Relaxed point defects in MgTe5Sr4 (I4)

Each is one defect in a periodic cell, named by the atoms that it adds and removes. Nearby atoms may have rearranged, and its site needn't be the most stable one. Unless it was free, the lattice is the bulk crystal's, which may come from another functional.

Sr in place of one Te atom (Mg5Sr21Te24, charge -2), relaxed in r2SCAN:
50
Lattice="0 10.3462 0 -10.3462 0 0 -5.1731 5.1731 16.709" pbc="T T T"
Mg -0.745 10.408 1.75
Te -4.239 2.263 3.307
Sr -11.324 3.054 3.337
Te -8.122 4.227 3.284
Te -2.286 6.127 3.317
Sr -9.417 7.326 3.29
Te -6.202 8.091 3.34
Sr -7.367 11.314 3.303
Sr -3.206 9.315 3.489
Mg -5.183 5.102 3.698
Te -10.359 10.308 4.404
Sr -8.282 4.152 6.644
Sr -12.389 6.189 6.644
Sr -4.139 2.061 6.653
Te -11.339 3.029 6.726
Te -5.165 5.171 6.69
Te -9.326 7.291 6.708
Sr -6.214 8.277 6.685
Te -7.295 11.358 6.701
Te -3.084 9.322 6.755
Mg -10.272 10.354 7.145
Mg -5.131 5.202 9.89
Te -12.493 6.17 9.937
Sr -11.273 3.122 9.993
Te -8.067 4.187 9.97
Sr -9.283 7.224 9.978
Te -6.109 8.134 9.988
Sr -13.414 9.364 9.996
Te -10.281 10.347 9.979
Sr -7.157 11.354 9.994
Te -4.124 12.599 9.96
Te -5.047 5.206 12.857
Sr -12.187 6.204 13.183
Sr -8.179 4.218 13.325
Te -9.22 7.465 13.315
Sr -6.038 8.36 13.282
Te -13.147 9.359 13.302
Te -7.33 11.375 13.317
Sr -14.439 12.377 13.271
Te -11.242 13.288 13.338
Mg -10.238 10.379 13.635
Sr -14.644 5.411 15.952
Te -10.217 10.357 16.523
Te -6.04 8.271 16.573
Te -14.361 12.462 16.573
Sr -9.232 7.225 16.688
Sr -13.297 9.344 16.66
Sr -7.117 11.391 16.668
Sr -11.227 13.465 16.691
Te -8.108 14.505 16.652

Sr in place of one Te atom (Mg5Sr21Te24, charge +3, atomic moments summing to 0.2 μB), loosely relaxed in r2SCAN:
50
Lattice="0 10.3462 0 -10.3462 0 0 -5.1731 5.1731 16.709" pbc="T T T"
Te -5.169 5.172 0.166
Sr -7.051 1.061 3.167
Sr -1.041 3.281 3.166
Sr -9.299 7.063 3.167
Sr -3.288 9.284 3.17
Te -4.061 2.152 3.314
Te -8.179 4.087 3.31
Mg -5.168 5.171 3.292
Te -2.164 6.257 3.309
Te -6.277 8.193 3.312
Sr -10.34 10.348 4.936
Te -5.171 5.174 6.2
Te -11.255 2.777 6.648
Te -9.438 7.57 6.645
Te -2.777 9.437 6.643
Te -7.566 11.257 6.642
Sr -4.208 2.106 6.672
Sr -8.238 4.206 6.669
Sr -2.105 6.138 6.668
Sr -6.14 8.24 6.672
Mg -10.358 10.343 7.899
Te -8.063 4.202 9.981
Te -12.636 6.14 9.979
Te -6.15 8.06 9.979
Te -4.203 12.627 9.98
Sr -11.333 3.145 10.092
Sr -9.368 7.198 10.092
Sr -3.152 9.359 10.097
Sr -7.204 11.329 10.094
Mg -5.175 5.17 10.385
Te -10.352 10.344 10.513
Sr -8.301 4.191 13.349
Te -5.171 5.173 13.32
Sr -12.391 6.162 13.348
Sr -6.159 8.302 13.347
Sr -4.188 12.394 13.348
Te -9.371 7.439 13.391
Te -13.259 9.376 13.392
Te -7.437 11.325 13.389
Te -11.323 13.262 13.389
Mg -10.347 10.349 13.697
Mg -5.171 5.173 16.278
Sr -13.457 9.359 16.65
Sr -7.231 11.336 16.648
Te -12.639 6.138 16.662
Sr -9.349 7.232 16.65
Te -6.13 8.05 16.661
Te -14.56 12.645 16.66
Sr -11.339 13.46 16.65
Te -8.043 14.556 16.666

Sr in place of one Te atom (Mg5Sr21Te24, charge +1, atomic moments summing to 0.4 μB), loosely relaxed in r2SCAN:
50
Lattice="0 10.3462 0 -10.3462 0 0 -5.1731 5.1731 16.709" pbc="T T T"
Mg -10.349 10.335 1.005
Sr -7.073 1.03 3.168
Sr -1.02 3.257 3.174
Sr -9.319 7.077 3.172
Sr -3.266 9.313 3.172
Te -4.091 2.205 3.264
Te -8.129 4.102 3.262
Te -2.211 6.238 3.262
Te -6.25 8.14 3.265
Mg -5.17 5.17 3.365
Sr -10.332 10.328 5.024
Te -5.169 5.171 6.263
Sr -4.19 2.095 6.61
Te -11.3 2.908 6.579
Sr -8.249 4.18 6.615
Sr -2.093 6.163 6.613
Te -9.388 7.417 6.567
Sr -6.157 8.247 6.612
Te -2.924 9.4 6.569
Te -7.421 11.292 6.567
Mg -10.362 10.365 7.953
Te -8.1 4.185 9.941
Te -12.599 6.167 9.938
Te -6.169 8.096 9.937
Te -4.187 12.602 9.936
Sr -11.341 3.156 10.027
Sr -9.362 7.202 10.021
Sr -3.158 9.361 10.029
Sr -7.2 11.336 10.028
Mg -5.179 5.175 10.345
Te -10.354 10.352 10.598
Te -5.173 5.177 13.133
Sr -8.253 4.189 13.346
Sr -12.44 6.164 13.347
Te -9.38 7.394 13.345
Sr -6.16 8.254 13.349
Te -13.302 9.386 13.345
Te -7.389 11.314 13.346
Sr -4.185 12.445 13.348
Te -11.313 13.304 13.347
Mg -10.345 10.351 13.669
Sr -9.343 7.228 16.626
Sr -13.461 9.344 16.625
Sr -7.227 11.345 16.626
Sr -11.344 13.465 16.628
Te -12.588 6.149 16.672
Te -6.146 8.096 16.675
Te -10.344 10.347 16.704
Te -14.543 12.595 16.674
Te -8.09 14.544 16.673

Sr in place of one Te atom (Mg5Sr21Te24, charge -1, atomic moments summing to 0.2 μB), relaxed in r2SCAN:
50
Lattice="0 10.3462 0 -10.3462 0 0 -5.1731 5.1731 16.709" pbc="T T T"
Sr -4.087 2.057 0.011
Mg -0.696 10.495 1.748
Te -4.305 2.314 3.349
Sr -11.36 3.057 3.344
Te -8.099 4.223 3.309
Te -2.295 6.148 3.309
Sr -9.39 7.336 3.269
Te -6.177 8.069 3.324
Sr -7.405 11.278 3.272
Sr -3.21 9.396 3.486
Mg -5.197 5.135 3.747
Te -10.378 10.306 4.413
Sr -12.384 6.206 6.635
Sr -4.149 2.068 6.661
Te -11.348 3.041 6.719
Sr -8.277 4.149 6.653
Te -5.161 5.185 6.71
Te -9.32 7.295 6.691
Sr -6.206 8.29 6.668
Te -7.305 11.355 6.691
Te -3.075 9.339 6.76
Mg -10.263 10.366 7.142
Mg -5.124 5.183 9.922
Te -12.504 6.173 9.92
Sr -11.265 3.128 9.982
Te -8.044 4.198 9.989
Sr -9.285 7.236 9.964
Te -6.101 8.116 9.98
Sr -13.407 9.367 9.992
Te -10.285 10.351 9.981
Sr -7.165 11.35 9.971
Te -4.122 12.594 9.97
Te -5.042 5.194 12.87
Sr -12.18 6.201 13.144
Sr -8.165 4.217 13.343
Te -9.226 7.456 13.322
Sr -6.056 8.333 13.29
Te -13.159 9.351 13.309
Te -7.334 11.357 13.295
Sr -14.43 12.373 13.27
Te -11.232 13.304 13.323
Mg -10.245 10.378 13.619
Sr -14.585 5.346 15.94
Te -10.238 10.356 16.49
Te -6.035 8.214 16.586
Te -14.372 12.413 16.566
Sr -13.286 9.305 16.686
Sr -7.145 11.354 16.661
Sr -11.228 13.469 16.695
Te -8.079 14.506 16.665

Mg in place of one Te atom (Mg6Sr20Te24, charge +2), relaxed in r2SCAN:
50
Lattice="0 10.3462 0 -10.3462 0 0 -5.1731 5.1731 16.709" pbc="T T T"
Sr -7.176 1.017 3.263
Te -4.156 2.201 3.328
Sr -11.343 3.157 3.271
Te -8.117 4.185 3.324
Te -2.228 6.16 3.324
Sr -9.344 7.186 3.271
Te -6.181 8.145 3.33
Sr -3.155 9.331 3.272
Mg -5.171 5.172 3.563
Mg -10.322 10.351 4.695
Te -5.172 5.17 6.447
Te -11.27 2.785 6.65
Te -9.425 7.56 6.648
Te -7.577 11.264 6.643
Sr -4.213 2.074 6.675
Sr -8.269 4.212 6.677
Sr -2.078 6.132 6.676
Sr -6.135 8.267 6.676
Te -2.784 9.422 6.65
Mg -10.357 10.344 7.644
Te -8.07 4.208 9.996
Te -12.63 6.136 9.996
Te -6.144 8.065 9.99
Te -4.213 12.624 9.992
Sr -11.332 3.126 10.062
Sr -9.37 7.218 10.062
Sr -3.134 9.364 10.062
Sr -7.224 11.326 10.06
Mg -5.176 5.172 10.311
Te -10.353 10.344 10.34
Te -5.17 5.178 13.295
Sr -8.301 4.186 13.359
Sr -12.388 6.167 13.359
Te -9.365 7.421 13.379
Sr -6.159 8.303 13.358
Te -13.274 9.375 13.376
Te -7.419 11.326 13.373
Sr -4.185 12.396 13.359
Te -11.326 13.277 13.378
Mg -10.346 10.347 13.717
Mg -5.172 5.173 16.226
Te -12.658 6.131 16.7
Sr -9.368 7.238 16.678
Te -6.122 8.032 16.706
Sr -13.451 9.378 16.673
Te -10.341 10.345 16.668
Sr -7.237 11.316 16.672
Te -14.567 12.663 16.704
Sr -11.319 13.453 16.679
Te -8.026 14.564 16.705

Mg in place of one Te atom (Mg6Sr20Te24, charge +4), relaxed in r2SCAN:
50
Lattice="0 10.3462 0 -10.3462 0 0 -5.1731 5.1731 16.709" pbc="T T T"
Sr -3.672 2.301 0.008
Te -0.313 2.341 0.02
Te -9.361 8.001 0.014
Te -2.886 9.469 0.019
Mg -10.756 10.151 1.411
Te -4.16 2.248 3.253
Te -8.008 4.205 3.251
Te -2.204 6.128 3.259
Te -6.145 8.139 3.277
Sr -11.245 3.114 3.498
Sr -9.311 7.224 3.533
Sr -3.165 9.339 3.603
Sr -7.193 11.346 3.626
Mg -5.105 5.144 3.697
Te -10.319 10.329 3.96
Te -5.133 5.177 6.601
Te -11.282 2.917 6.736
Sr -8.26 4.202 6.692
Sr -12.349 6.154 6.686
Sr -6.127 8.293 6.736
Sr -4.134 12.405 6.713
Te -9.327 7.433 6.765
Te -2.897 9.364 6.793
Te -7.386 11.333 6.793
Mg -10.34 10.338 7.177
Mg -5.165 5.165 9.698
Te -8.06 4.198 9.932
Te -12.562 6.168 9.934
Sr -11.296 3.122 10.008
Sr -9.307 7.247 10.032
Te -6.1 8.09 9.99
Sr -13.421 9.389 10.046
Te -4.156 12.618 9.963
Sr -7.178 11.328 10.056
Te -10.3 10.358 10.198
Te -5.125 5.18 12.794
Sr -8.326 4.159 13.123
Sr -12.35 6.215 13.1
Sr -6.076 8.304 13.23
Sr -4.11 12.419 13.19
Mg -10.247 10.304 13.407
Te -7.297 11.339 13.448
Te -11.329 13.394 13.442
Te -9.298 7.38 13.468
Te -13.225 9.383 13.462
Mg -5.61 4.979 15.334
Te -10.221 10.355 16.431
Sr -13.334 9.693 16.707
Sr -7.182 11.5 16.703
Sr -11.175 13.382 16.705

Mg in place of one Te atom (Mg6Sr20Te24, charge -2, atomic moments summing to 0.4 μB), relaxed in r2SCAN:
50
Lattice="0 10.3462 0 -10.3462 0 0 -5.1731 5.1731 16.709" pbc="T T T"
Mg -10.351 10.38 1.051
Te -4.224 2.293 3.315
Sr -11.326 3.093 3.313
Te -8.05 4.216 3.318
Te -2.286 6.13 3.316
Sr -9.355 7.256 3.307
Te -6.109 8.057 3.319
Sr -3.089 9.386 3.311
Sr -7.243 11.309 3.31
Mg -5.169 5.174 3.743
Mg -10.34 10.349 3.899
Sr -2.066 6.233 6.649
Sr -4.131 2.082 6.663
Te -11.365 3.097 6.687
Sr -8.272 4.114 6.65
Te -5.168 5.175 6.667
Te -9.32 7.253 6.688
Sr -6.204 8.268 6.663
Te -3.089 9.35 6.696
Te -7.245 11.346 6.695
Mg -10.345 10.333 6.757
Te -10.342 10.345 9.668
Sr -11.325 3.106 9.964
Te -8.108 4.187 10.008
Te -12.58 6.161 10.005
Sr -9.361 7.24 9.965
Te -6.153 8.103 10.021
Sr -3.107 9.372 9.971
Sr -7.235 11.323 9.969
Te -4.189 12.595 10.019
Mg -5.17 5.172 10.234
Te -5.169 5.174 13.092
Te -9.38 7.446 13.313
Te -13.247 9.379 13.316
Te -7.434 11.316 13.317
Te -11.307 13.246 13.313
Sr -8.267 4.204 13.355
Sr -12.419 6.143 13.352
Sr -6.146 8.27 13.365
Sr -4.196 12.424 13.368
Mg -10.342 10.347 13.721
Te -10.337 10.342 16.546
Te -12.505 6.147 16.658
Sr -9.337 7.243 16.69
Te -6.166 8.188 16.669
Sr -13.441 9.318 16.695
Sr -7.237 11.37 16.695
Te -14.515 12.493 16.672
Sr -11.348 13.44 16.689
Te -8.18 14.538 16.66

Mg in place of one Te atom (Mg6Sr20Te24, charge -4), relaxed in r2SCAN:
50
Lattice="0 10.3462 0 -10.3462 0 0 -5.1731 5.1731 16.709" pbc="T T T"
Sr -4.157 2.074 0.026
Sr -8.274 4.137 0.02
Sr -2.046 6.231 0.03
Sr -6.174 8.289 0.037
Mg -10.273 10.317 1.25
Te -4.266 2.294 3.341
Te -8.012 4.207 3.348
Sr -9.319 7.278 3.305
Sr -7.257 11.28 3.306
Sr -11.329 3.071 3.355
Te -2.294 6.146 3.357
Te -6.023 8.056 3.385
Sr -3.015 9.414 3.351
Mg -5.154 5.173 3.756
Mg -10.307 10.357 3.95
Sr -4.151 2.065 6.671
Sr -8.295 4.067 6.657
Sr -2.075 6.243 6.668
Te -9.308 7.207 6.732
Sr -6.218 8.259 6.686
Mg -10.48 10.344 6.723
Te -7.247 11.321 6.727
Te -11.407 3.118 6.75
Te -5.182 5.16 6.828
Te -3.128 9.329 6.768
Te -10.368 10.343 9.669
Sr -11.35 3.102 10.003
Te -8.163 4.18 10.035
Te -12.553 6.17 10.031
Sr -9.365 7.24 9.985
Sr -3.121 9.362 10.011
Sr -7.26 11.337 9.986
Te -4.198 12.568 10.037
Mg -5.187 5.178 10.079
Te -6.178 8.134 10.056
Te -5.177 5.179 13
Te -9.384 7.449 13.336
Te -13.255 9.379 13.335
Te -7.435 11.32 13.327
Te -11.314 13.235 13.344
Sr -8.267 4.201 13.378
Sr -12.426 6.143 13.369
Sr -6.15 8.278 13.398
Sr -4.209 12.428 13.384
Mg -10.354 10.358 13.745
Te -12.499 6.177 16.642
Te -10.335 10.358 16.564
Te -14.487 12.479 16.646
Te -6.183 8.226 16.666
Te -8.184 14.55 16.663

Mg in place of one Te atom (Mg6Sr20Te24, charge +3, atomic moments summing to 0.2 μB), relaxed in r2SCAN:
50
Lattice="0 10.3462 0 -10.3462 0 0 -5.1731 5.1731 16.709" pbc="T T T"
Te -5.171 5.174 0.028
Sr -7.131 1.03 3.218
Sr -1.013 3.196 3.225
Sr -9.327 7.15 3.226
Sr -3.198 9.318 3.229
Te -4.134 2.192 3.313
Te -8.139 4.159 3.315
Te -2.205 6.185 3.314
Te -6.201 8.153 3.317
Mg -5.169 5.173 3.457
Mg -10.302 10.362 5.143
Te -5.171 5.173 6.367
Te -11.236 2.699 6.596
Te -9.451 7.645 6.593
Te -2.692 9.455 6.594
Te -7.661 11.237 6.586
Sr -4.212 2.089 6.65
Sr -8.257 4.22 6.655
Sr -2.086 6.129 6.652
Sr -6.131 8.256 6.655
Mg -10.371 10.337 7.878
Te -8.08 4.207 9.965
Te -12.624 6.134 9.963
Te -6.149 8.073 9.962
Te -4.209 12.613 9.958
Sr -11.335 3.13 10.09
Sr -9.369 7.212 10.089
Sr -3.141 9.358 10.094
Sr -7.221 11.33 10.09
Mg -5.177 5.17 10.281
Te -10.353 10.342 10.501
Te -5.173 5.174 13.252
Sr -8.302 4.185 13.354
Sr -12.392 6.166 13.354
Te -9.364 7.417 13.387
Sr -6.162 8.301 13.355
Te -13.278 9.371 13.386
Te -7.419 11.328 13.383
Sr -4.186 12.394 13.353
Te -11.329 13.279 13.387
Mg -10.347 10.347 13.762
Mg -5.173 5.173 16.163
Te -12.673 6.131 16.69
Sr -9.368 7.229 16.661
Te -6.126 8.017 16.693
Sr -13.463 9.376 16.66
Sr -7.226 11.317 16.659
Te -14.563 12.677 16.691
Sr -11.319 13.465 16.664
Te -8.015 14.561 16.694

Mg in place of one Te atom (Mg6Sr20Te24, charge +1, atomic moments summing to 0.3 μB), loosely relaxed in r2SCAN:
50
Lattice="0 10.3462 0 -10.3462 0 0 -5.1731 5.1731 16.709" pbc="T T T"
Te -0.948 2.864 0.001
Te -4.16 2.217 3.307
Sr -11.326 3.126 3.318
Te -8.098 4.183 3.305
Te -2.234 6.147 3.306
Sr -9.344 7.194 3.296
Te -6.158 8.119 3.307
Sr -3.122 9.342 3.315
Sr -7.187 11.342 3.29
Mg -5.167 5.171 3.623
Mg -10.258 10.306 4.812
Te -5.176 5.172 6.489
Sr -4.184 2.085 6.678
Te -11.327 2.967 6.682
Sr -8.27 4.17 6.676
Sr -2.085 6.186 6.679
Te -9.382 7.414 6.652
Sr -6.176 8.259 6.676
Te -2.976 9.386 6.683
Te -7.413 11.301 6.654
Mg -10.4 10.373 7.554
Sr -11.336 3.146 10.028
Te -8.068 4.197 10.018
Te -12.637 6.157 10.022
Sr -9.373 7.21 10.017
Te -6.158 8.052 10.018
Sr -3.154 9.372 10.03
Sr -7.214 11.322 10.019
Te -4.208 12.642 10.021
Mg -5.179 5.175 10.288
Te -10.358 10.348 10.294
Te -5.172 5.175 13.32
Sr -8.298 4.183 13.355
Sr -12.394 6.171 13.354
Te -9.366 7.415 13.361
Sr -6.163 8.297 13.356
Te -13.282 9.375 13.365
Te -7.41 11.324 13.359
Sr -4.183 12.4 13.356
Te -11.327 13.286 13.366
Mg -10.346 10.349 13.649
Mg -5.17 5.172 16.263
Te -10.343 10.346 16.59
Te -12.646 6.127 16.698
Sr -9.366 7.243 16.674
Sr -13.445 9.372 16.672
Sr -7.242 11.316 16.673
Te -14.565 12.65 16.703
Sr -11.317 13.448 16.676
Te -8.032 14.564 16.707

Mg in place of one Te atom (Mg6Sr20Te24, charge -1, atomic moments summing to 0.2 μB), relaxed in r2SCAN:
50
Lattice="0 10.3462 0 -10.3462 0 0 -5.1731 5.1731 16.709" pbc="T T T"
Mg -10.351 10.383 0.91
Sr -7.183 1.058 3.306
Te -4.106 2.199 3.31
Sr -11.255 3.153 3.3
Te -8.004 4.252 3.303
Te -2.329 6.098 3.302
Sr -9.426 7.198 3.306
Te -6.229 8.146 3.315
Sr -3.151 9.29 3.306
Mg -5.167 5.173 3.716
Mg -10.341 10.35 3.96
Te -5.168 5.173 6.586
Sr -4.132 2.079 6.675
Te -11.347 3.07 6.657
Sr -8.262 4.128 6.671
Sr -2.075 6.216 6.671
Te -9.337 7.275 6.668
Sr -6.206 8.266 6.675
Te -3.072 9.348 6.673
Te -7.269 11.342 6.668
Mg -10.343 10.326 6.833
Te -10.342 10.344 9.705
Sr -11.32 3.107 9.968
Te -8.098 4.19 10.007
Te -12.591 6.154 10.007
Sr -9.365 7.236 9.973
Te -6.152 8.092 10.015
Sr -3.109 9.371 9.972
Sr -7.232 11.321 9.967
Te -4.189 12.605 10.014
Mg -5.171 5.171 10.303
Te -5.17 5.175 13.151
Te -9.382 7.448 13.321
Te -13.246 9.386 13.317
Te -7.439 11.312 13.317
Te -11.307 13.247 13.321
Sr -8.267 4.204 13.352
Sr -12.42 6.146 13.352
Sr -6.145 8.269 13.353
Sr -4.199 12.427 13.361
Mg -10.343 10.348 13.734
Te -10.338 10.345 16.584
Te -12.53 6.149 16.686
Sr -9.333 7.243 16.675
Te -6.142 8.155 16.686
Sr -13.433 9.339 16.661
Sr -7.243 11.355 16.661
Te -14.534 12.53 16.698
Sr -11.349 13.446 16.674
Te -8.152 14.54 16.683

One interstitial Mg atom (Mg11Sr40Te50, charge +2), relaxed in r2SCAN:
101
Lattice="10.3462 10.3462 -6.6836 15.5194 -5.1731 -3.3418 0 -10.3462 -13.3672" pbc="T T T"
Te 19.705 -7.459 -20.068
Sr 22.747 -6.155 -20.058
Te 15.516 -5.149 -20.055
Te 21.643 -2.92 -20.059
Sr 18.649 -4.207 -20.009
Sr 14.509 -2.029 -19.983
Mg 10.355 0.008 -19.639
Sr 17.561 -11.322 -16.76
Sr 17.58 -1.024 -16.752
Te 20.661 -0.012 -16.825
Te 14.547 -12.62 -16.718
Sr 13.434 -9.368 -16.675
Te 16.452 -8.09 -16.716
Sr 19.647 -7.272 -16.713
Sr 9.377 -7.235 -16.723
Te 12.616 -6.125 -16.709
Te 8.058 -4.211 -16.711
Te 18.389 -4.235 -16.705
Sr 11.31 -3.1 -16.707
Sr 21.6 -3.118 -16.714
Te 14.521 -2.207 -16.666
Te 10.345 0.007 -16.715
Sr 13.45 1.017 -16.684
Mg 5.181 -5.165 -16.345
Mg 15.497 -5.149 -16.321
Sr 16.827 1.947 -13.62
Sr 12.168 4.306 -13.603
Te 15.495 -5.134 -13.457
Sr 14.487 -12.418 -13.407
Te 7.413 -11.342 -13.389
Te 2.885 -9.368 -13.356
Te 13.24 -9.369 -13.358
Sr 6.157 -8.305 -13.421
Sr 16.443 -8.244 -13.397
Te 9.379 -7.428 -13.395
Sr 12.404 -6.126 -13.373
Te 5.163 -5.194 -13.382
Sr 18.62 -4.265 -13.366
Sr 8.28 -4.207 -13.376
Te 21.635 -2.957 -13.381
Te 11.3 -2.821 -13.377
Te 17.841 -1.061 -13.398
Te 7.286 -1.018 -13.375
Te 23.623 0.953 -13.378
Te 9.308 2.841 -13.406
Te 19.842 2.95 -13.386
Sr 14.552 -2.015 -13.343
Te 13.552 1.217 -13.222
Mg 9.99 -0.113 -13.084
Mg 10.335 -10.343 -13.023
Mg 20.746 -0.057 -13.034
Mg 14.627 3.358 -11.63
Te 10.275 -0.038 -10.232
Te 20.686 -0.012 -10.172
Te 6.16 -8.1 -10.135
Sr 9.406 -7.239 -10.071
Te 2.213 -6.131 -10.121
Mg 5.147 -5.215 -10.089
Sr 17.614 -1.064 -10.057
Te 16.515 2.206 -10.058
Sr 9.291 3.052 -10.056
Te 12.542 4.16 -10.075
Sr 13.392 -9.365 -10.026
Te 16.446 -8.066 -10.039
Te 12.606 -6.133 -10.037
Te 8.052 -4.229 -10.035
Te 18.445 -4.249 -10.024
Sr 11.289 -3.127 -10.028
Te 4.179 -2.327 -10.022
Te 14.555 -2.305 -10.019
Sr 7.193 -1.009 -10.011
Sr 19.787 3.095 -10.037
Te 22.986 4.211 -10.021
Te 18.493 6.157 -10.024
Sr 11.291 7.262 -10.026
Sr 13.349 0.748 -9.865
Mg 15.51 -5.178 -9.693
Mg 15.783 5.671 -9.388
Te 5.139 -5.258 -6.888
Te 15.552 -5.162 -6.824
Sr 12.477 -6.122 -6.685
Sr 8.288 -4.204 -6.7
Te 11.302 -2.889 -6.693
Sr 4.177 -2.097 -6.683
Sr 14.546 -2.085 -6.664
Te 7.396 -0.998 -6.677
Te 17.786 -0.944 -6.72
Sr 6.145 2.057 -6.696
Sr 16.477 2.07 -6.656
Te 9.39 2.875 -6.713
Sr 12.406 4.188 -6.65
Sr 8.27 6.131 -6.685
Te 11.306 7.417 -6.687
Te 13.265 0.964 -6.634
Mg 10.307 -0.02 -6.27
Te 10.342 0 -3.419
Te 6.136 2.287 -3.363
Sr 11.357 -3.091 -3.341
Te 4.185 -2.213 -3.321
Sr 7.251 -0.933 -3.342
Sr 3.102 1.026 -3.333

One interstitial Sr atom (Mg10Sr41Te50, charge +2), relaxed in r2SCAN:
101
Lattice="10.3462 10.3462 -6.6836 15.5194 -5.1731 -3.3418 0 -10.3462 -13.3672" pbc="T T T"
Te 19.702 -7.478 -20.161
Sr 22.737 -6.202 -20.066
Sr 18.56 -4.205 -20.101
Te 21.602 -3.008 -20.028
Sr 14.555 -2.092 -20.048
Mg 10.308 -0.024 -19.679
Sr 19.413 -7.213 -16.971
Te 8.073 -4.242 -16.802
Sr 11.351 -3.127 -16.761
Te 20.706 -0.044 -16.808
Te 14.539 -12.647 -16.71
Sr 17.556 -11.361 -16.683
Sr 13.394 -9.431 -16.7
Te 16.385 -8.153 -16.717
Sr 9.376 -7.289 -16.746
Te 12.589 -6.175 -16.705
Te 18.391 -4.225 -16.735
Sr 21.626 -3.151 -16.69
Te 14.562 -2.31 -16.707
Sr 17.615 -1.072 -16.707
Te 10.312 -0.056 -16.748
Sr 13.421 0.89 -16.695
Mg 15.431 -5.168 -16.331
Sr 8.51 -4.365 -13.613
Te 15.545 -5.204 -13.468
Sr 14.412 -12.503 -13.366
Te 7.443 -11.321 -13.357
Te 13.222 -9.426 -13.368
Sr 16.428 -8.328 -13.373
Te 9.401 -7.49 -13.386
Sr 12.453 -6.188 -13.363
Sr 18.608 -4.12 -13.363
Te 11.367 -2.881 -13.399
Sr 14.606 -2.085 -13.362
Te 17.83 -0.951 -13.35
Te 13.35 0.97 -13.358
Te 23.591 0.983 -13.391
Te 9.342 2.797 -13.361
Te 19.739 2.935 -13.404
Te 2.918 -9.384 -13.336
Sr 6.158 -8.306 -13.335
Te 21.649 -2.815 -13.337
Te 7.284 -1.131 -13.263
Sr 16.546 2.043 -13.306
Sr 12.358 4.154 -13.308
Te 5.222 -5.105 -13.186
Mg 20.704 0.055 -13.115
Mg 10.35 -10.431 -13.011
Mg 10.599 0.056 -13.017
Mg 6.253 -3.089 -11.648
Te 10.437 0.029 -10.162
Te 16.493 -8.106 -10.055
Te 4.231 -2.107 -10.052
Te 20.707 0.028 -10.068
Sr 19.714 3.152 -10.085
Sr 13.45 -9.395 -10.036
Te 6.213 -8.354 -9.986
Sr 9.403 -7.296 -10.047
Te 1.989 -6.265 -9.979
Te 12.603 -6.153 -10.037
Te 18.453 -4.216 -10.031
Te 8.226 -4.107 -10.047
Sr 11.437 -3.07 -10.042
Te 14.601 -2.266 -10.029
Sr 17.6 -0.993 -10.005
Sr 13.514 1.001 -10.002
Te 16.541 2.211 -10.021
Sr 9.402 3.139 -10.023
Te 12.571 4.198 -10.017
Te 22.965 4.198 -10.032
Te 18.451 6.165 -10.039
Sr 11.332 7.249 -10.036
Mg 15.512 5.172 -9.892
Sr 7.369 -0.637 -9.785
Sr 5.048 -5.411 -9.682
Mg 15.531 -5.18 -9.663
Mg 20.667 -0.013 -7.087
Te 15.501 5.154 -6.951
Te 15.519 -5.178 -6.794
Sr 12.426 -6.119 -6.696
Te 11.303 -2.894 -6.697
Sr 14.549 -2.078 -6.678
Te 17.808 -0.952 -6.658
Te 13.244 0.952 -6.673
Sr 16.435 2.06 -6.711
Te 9.369 2.885 -6.699
Sr 12.415 4.193 -6.685
Sr 8.324 6.156 -6.739
Te 11.33 7.444 -6.702
Sr 8.278 -4.166 -6.628
Sr 4.186 -2.069 -6.605
Te 7.404 -0.961 -6.596
Sr 6.135 2.08 -6.627
Te 5.16 -5.194 -6.427
Mg 10.403 -0.004 -6.277
Te 10.318 -0.035 -3.411
Sr 11.317 -3.124 -3.341
Te 4.184 -2.218 -3.326
Sr 7.215 -0.977 -3.292
Sr 3.089 0.976 -3.317
Te 6.117 2.318 -3.309
